Relaxed crystal structures

Ba8Pt3Cu (R-3m), relaxed in optB86b-vdW:
{"group": "R-3m", "cell": {"a": 9.128, "c": 21.71}, "sites": [["Ba", "6c", 0, 0, 0.2444], ["Ba", "18h", 0.1622, 0.8378, 0.0892], ["Pt", "9d", 0.5, 0, 0.5], ["Cu", "3b", 0, 0, 0.5]]}

Pt3TiO8 (R-3m), relaxed in optB86b-vdW:
{"group": "R-3m", "cell": {"a": 6.21, "c": 12.993}, "sites": [["O", "6c", 0, 0, 0.2403], ["O", "18h", 0.1696, 0.8304, 0.0938], ["Pt", "9d", 0.5, 0, 0.5], ["Ti", "3b", 0, 0, 0.5]]}

PtO2 (R-3m), relaxed in optB86b-vdW:
{"group": "R-3m", "cell": {"a": 3.139, "c": 12.885}, "sites": [["Pt", "3b", 0, 0, 0.5], ["O", "6c", 0, 0, 0.2399]]}

KPt2S3 (R-3m), relaxed in optB86b-vdW:
{"group": "R-3m", "cell": {"a": 7.095, "c": 18.78}, "sites": [["K", "6c", 0, 0, 0.3054], ["S", "18h", 0.1628, 0.8372, 0.1034], ["Pt", "9d", 0.5, 0, 0.5], ["Pt", "3b", 0, 0, 0.5]]}

K2Pt3HfS6 (R-3m), relaxed in optB86b-vdW:
{"group": "R-3m", "cell": {"a": 6.863, "c": 19.831}, "sites": [["K", "6c", 0, 0, 0.3024], ["S", "18h", 0.1557, 0.8443, 0.0957], ["Pt", "9d", 0.5, 0, 0.5], ["Hf", "3b", 0, 0, 0.5]]}

K2Pt3SnS6 (R-3m), relaxed in optB86b-vdW:
{"group": "R-3m", "cell": {"a": 7.165, "c": 18.945}, "sites": [["K", "6c", 0, 0, 0.3037], ["S", "18h", 0.1531, 0.8469, 0.0998], ["Pt", "9d", 0.5, 0, 0.5], ["Sn", "3b", 0, 0, 0.5]]}

K2PdPt3S6 (R-3m), relaxed in optB86b-vdW:
{"group": "R-3m", "cell": {"a": 7.077, "c": 18.79}, "sites": [["K", "6c", 0, 0, 0.3055], ["S", "18h", 0.1624, 0.8376, 0.1031], ["Pt", "9d", 0.5, 0, 0.5], ["Pd", "3b", 0, 0, 0.5]]}

CsPt2S3 (R-3m), relaxed in optB86b-vdW:
{"group": "R-3m", "cell": {"a": 7.117, "c": 20.854}, "sites": [["Cs", "6c", 0, 0, 0.3051], ["S", "18h", 0.1626, 0.8374, 0.1101], ["Pt", "9d", 0.5, 0, 0.5], ["Pt", "3b", 0, 0, 0.5]]}

KPt2O3 (R-3m), relaxed in optB86b-vdW:
{"group": "R-3m", "cell": {"a": 6.315, "c": 18.002}, "sites": [["K", "6c", 0, 0, 0.3277], ["O", "18h", 0.166, 0.834, 0.2192], ["Pt", "9d", 0.5, 0, 0.5], ["Pt", "3b", 0, 0, 0.5]]}

NaPt2S3 (R-3m), relaxed in optB86b-vdW:
{"group": "R-3m", "cell": {"a": 7.078, "c": 16.892}, "sites": [["Na", "6c", 0, 0, 0.3026], ["S", "18h", 0.1631, 0.8369, 0.0961], ["Pt", "9d", 0.5, 0, 0.5], ["Pt", "3b", 0, 0, 0.5]]}

KPt2Se3 (R-3m), relaxed in optB86b-vdW:
{"group": "R-3m", "cell": {"a": 7.451, "c": 18.862}, "sites": [["K", "6c", 0, 0, 0.299], ["Se", "18h", 0.1624, 0.8376, 0.0999], ["Pt", "9d", 0.5, 0, 0.5], ["Pt", "3b", 0, 0, 0.5]]}

NaPt2S3 (P63mc), relaxed in optB86b-vdW:
{"group": "P6_3mc", "cell": {"a": 7.1, "c": 11.127}, "sites": [["Na", "2a", 0, 0, 0], ["Na", "2b", "1/3", "2/3", 0.0966], ["Pt", "2b", "1/3", "2/3", 0.7935], ["Pt", "6c", 0.1659, 0.8341, 0.301], ["S", "6c", 0.1604, 0.8396, 0.6923], ["S", "6c", 0.4989, 0.5011, 0.4047]]}

NaPt2S3 (P-3m1), relaxed in optB86b-vdW:
{"group": "P-3m1", "cell": {"a": 7.121, "c": 5.519}, "sites": [["Na", "2d", "1/3", "2/3", 0.4008], ["Pt", "1a", 0, 0, 0], ["Pt", "3e", 0.5, 0, 0], ["S", "6i", 0.1705, 0.8295, 0.7874]]}
